Relaxed structures: Li5HCl4

A uniaxial stress strained Li5HCl4 along [110]. Positive strain is tensile. Indices refer to the conventional cell of the ordered crystal (I4/mmm). The atoms and the rest of the lattice relaxed, so that the only stress is the imposed one.

Li5HCl4 (I4/mmm), unstable to distortion according to a learned potential, relaxed in HSE06 (VASP):
{"group": "I4/mmm", "cell": {"a": 3.532, "c": 24.96}, "sites": [["Cl", "4e", 0, 0, 0.092], ["Cl", "4e", 0, 0, 0.3026], ["H", "2b", 0, 0, 0.5], ["Li", "2a", 0, 0, 0], ["Li", "4e", 0, 0, 0.2007], ["Li", "4e", 0, 0, 0.418]]}

Li5HCl4 (I4/mmm), unstable to distortion according to a learned potential, relaxed in AM05 (SIESTA):
{"group": "I4/mmm", "cell": {"a": 3.57, "c": 24.942}, "sites": [["Cl", "4e", 0, 0, 0.0939], ["Cl", "4e", 0, 0, 0.3027], ["H", "2b", 0, 0, 0.5], ["Li", "2a", 0, 0, 0], ["Li", "4e", 0, 0, 0.2005], ["Li", "4e", 0, 0, 0.4152]]}

Li5HCl4 (I4/mmm), -1% uniaxial strain along [110], relaxed in HSE06 (VASP):
{"group": "Fmmm", "cell": {"a": 4.943, "b": 5.007, "c": 25.092}, "sites": [["Cl", "8i", 0, 0, 0.0918], ["Cl", "8i", 0, 0, 0.3026], ["H", "4b", 0, 0, 0.5], ["Li", "4a", 0, 0, 0], ["Li", "8i", 0, 0, 0.2013], ["Li", "8i", 0, 0, 0.4186]]}

Li5HCl4 (I4/mmm), -1% uniaxial strain along [110], relaxed in PBEsol (VASP):
{"group": "Fmmm", "cell": {"a": 4.909, "b": 4.971, "c": 24.627}, "sites": [["Cl", "8i", 0, 0, 0.0937], ["Cl", "8i", 0, 0, 0.3029], ["H", "4b", 0, 0, 0.5], ["Li", "4a", 0, 0, 0], ["Li", "8i", 0, 0, 0.2004], ["Li", "8i", 0, 0, 0.4159]]}

Li5HCl4 (I4/mmm), -1% uniaxial strain along [110], relaxed in r2SCAN (VASP):
{"group": "Fmmm", "cell": {"a": 4.939, "b": 4.999, "c": 24.786}, "sites": [["Cl", "8i", 0, 0, 0.0932], ["Cl", "8i", 0, 0, 0.3028], ["H", "4b", 0, 0, 0.5], ["Li", "4a", 0, 0, 0], ["Li", "8i", 0, 0, 0.2002], ["Li", "8i", 0, 0, 0.416]]}

Li5HCl4 (I4/mmm), -1% uniaxial strain along [110], relaxed in AM05 (SIESTA):
{"group": "Fmmm", "cell": {"a": 4.998, "b": 5.059, "c": 24.993}, "sites": [["Cl", "8i", 0, 0, 0.0939], ["Cl", "8i", 0, 0, 0.3028], ["H", "4b", 0, 0, 0.5], ["Li", "4a", 0, 0, 0], ["Li", "8i", 0, 0, 0.2006], ["Li", "8i", 0, 0, 0.4154]]}

Li5HCl4 (I4/mmm), +1% uniaxial strain along [110], relaxed in HSE06 (VASP):
{"group": "Fmmm", "cell": {"a": 4.98, "b": 5.043, "c": 24.892}, "sites": [["Cl", "8i", 0, 0, 0.0923], ["Cl", "8i", 0, 0, 0.3026], ["H", "4b", 0, 0, 0.5], ["Li", "4a", 0, 0, 0], ["Li", "8i", 0, 0, 0.201], ["Li", "8i", 0, 0, 0.4177]]}

Li5HCl4 (I4/mmm), +1% uniaxial strain along [110], relaxed in PBEsol (VASP):
{"group": "Fmmm", "cell": {"a": 4.947, "b": 5.008, "c": 24.496}, "sites": [["Cl", "8i", 0, 0, 0.0939], ["Cl", "8i", 0, 0, 0.3029], ["H", "4b", 0, 0, 0.5], ["Li", "4a", 0, 0, 0], ["Li", "8i", 0, 0, 0.2003], ["Li", "8i", 0, 0, 0.4154]]}

Li5HCl4 (I4/mmm), +1% uniaxial strain along [110], relaxed in r2SCAN (VASP):
{"group": "Fmmm", "cell": {"a": 4.975, "b": 5.039, "c": 24.629}, "sites": [["Cl", "8i", 0, 0, 0.0934], ["Cl", "8i", 0, 0, 0.3028], ["H", "4b", 0, 0, 0.5], ["Li", "4a", 0, 0, 0], ["Li", "8i", 0, 0, 0.1997], ["Li", "8i", 0, 0, 0.4156]]}

Li5HCl4 (I4/mmm), +1% uniaxial strain along [110], relaxed in AM05 (SIESTA):
{"group": "Fmmm", "cell": {"a": 5.039, "b": 5.099, "c": 24.879}, "sites": [["Cl", "8i", 0, 0, 0.0941], ["Cl", "8i", 0, 0, 0.3028], ["H", "4b", 0, 0, 0.5], ["Li", "4a", 0, 0, 0], ["Li", "8i", 0, 0, 0.2005], ["Li", "8i", 0, 0, 0.415]]}

Li5HCl4 (I4/mmm), +2% uniaxial strain along [110], relaxed in HSE06 (VASP):
{"group": "Fmmm", "cell": {"a": 4.969, "b": 5.093, "c": 24.799}, "sites": [["Cl", "8i", 0, 0, 0.0925], ["Cl", "8i", 0, 0, 0.3027], ["H", "4b", 0, 0, 0.5], ["Li", "4a", 0, 0, 0], ["Li", "8i", 0, 0, 0.2005], ["Li", "8i", 0, 0, 0.4174]]}

Li5HCl4 (I4/mmm), +2% uniaxial strain along [110], relaxed in PBEsol (VASP):
{"group": "Fmmm", "cell": {"a": 4.936, "b": 5.058, "c": 24.438}, "sites": [["Cl", "8i", 0, 0, 0.094], ["Cl", "8i", 0, 0, 0.3029], ["H", "4b", 0, 0, 0.5], ["Li", "4a", 0, 0, 0], ["Li", "8i", 0, 0, 0.2002], ["Li", "8i", 0, 0, 0.4153]]}

Li5HCl4 (I4/mmm), +2% uniaxial strain along [110], relaxed in r2SCAN (VASP):
{"group": "Fmmm", "cell": {"a": 4.961, "b": 5.089, "c": 24.576}, "sites": [["Cl", "8i", 0, 0, 0.0935], ["Cl", "8i", 0, 0, 0.3029], ["H", "4b", 0, 0, 0.5], ["Li", "4a", 0, 0, 0], ["Li", "8i", 0, 0, 0.1999], ["Li", "8i", 0, 0, 0.4156]]}

Li5HCl4 (I4/mmm), +2% uniaxial strain along [110], relaxed in AM05 (SIESTA):
{"group": "Fmmm", "cell": {"a": 5.03, "b": 5.149, "c": 24.823}, "sites": [["Cl", "8i", 0, 0, 0.0942], ["Cl", "8i", 0, 0, 0.3028], ["H", "4b", 0, 0, 0.5], ["Li", "4a", 0, 0, 0], ["Li", "8i", 0, 0, 0.2006], ["Li", "8i", 0, 0, 0.415]]}

Li5HCl4 (I4/mmm), +2% uniaxial strain along [110], other dimensions held, relaxed in HSE06 (VASP):
{"group": "Fmmm", "cell": {"a": 4.993, "b": 5.093, "c": 24.988}, "sites": [["Cl", "8i", 0, 0, 0.092], ["Cl", "8i", 0, 0, 0.3027], ["H", "4b", 0, 0, 0.5], ["Li", "4a", 0, 0, 0], ["Li", "8i", 0, 0, 0.2005], ["Li", "8i", 0, 0, 0.4179]]}

Li5HCl4 (I4/mmm), +2% uniaxial strain along [110], other dimensions held, relaxed in PBEsol (VASP):
{"group": "Fmmm", "cell": {"a": 4.959, "b": 5.058, "c": 24.559}, "sites": [["Cl", "8i", 0, 0, 0.0939], ["Cl", "8i", 0, 0, 0.3029], ["H", "4b", 0, 0, 0.5], ["Li", "4a", 0, 0, 0], ["Li", "8i", 0, 0, 0.2003], ["Li", "8i", 0, 0, 0.4154]]}

Li5HCl4 (I4/mmm), +2% uniaxial strain along [110], other dimensions held, relaxed in r2SCAN (VASP):
{"group": "Fmmm", "cell": {"a": 4.989, "b": 5.089, "c": 24.695}, "sites": [["Cl", "8i", 0, 0, 0.0934], ["Cl", "8i", 0, 0, 0.3028], ["H", "4b", 0, 0, 0.5], ["Li", "4a", 0, 0, 0], ["Li", "8i", 0, 0, 0.1998], ["Li", "8i", 0, 0, 0.4156]]}

Li5HCl4 (I4/mmm), +2% uniaxial strain along [110], other dimensions held, relaxed in AM05 (SIESTA):
{"group": "Fmmm", "cell": {"a": 5.048, "b": 5.149, "c": 24.932}, "sites": [["Cl", "8i", 0, 0, 0.094], ["Cl", "8i", 0, 0, 0.3028], ["H", "4b", 0, 0, 0.5], ["Li", "4a", 0, 0, 0], ["Li", "8i", 0, 0, 0.2003], ["Li", "8i", 0, 0, 0.415]]}
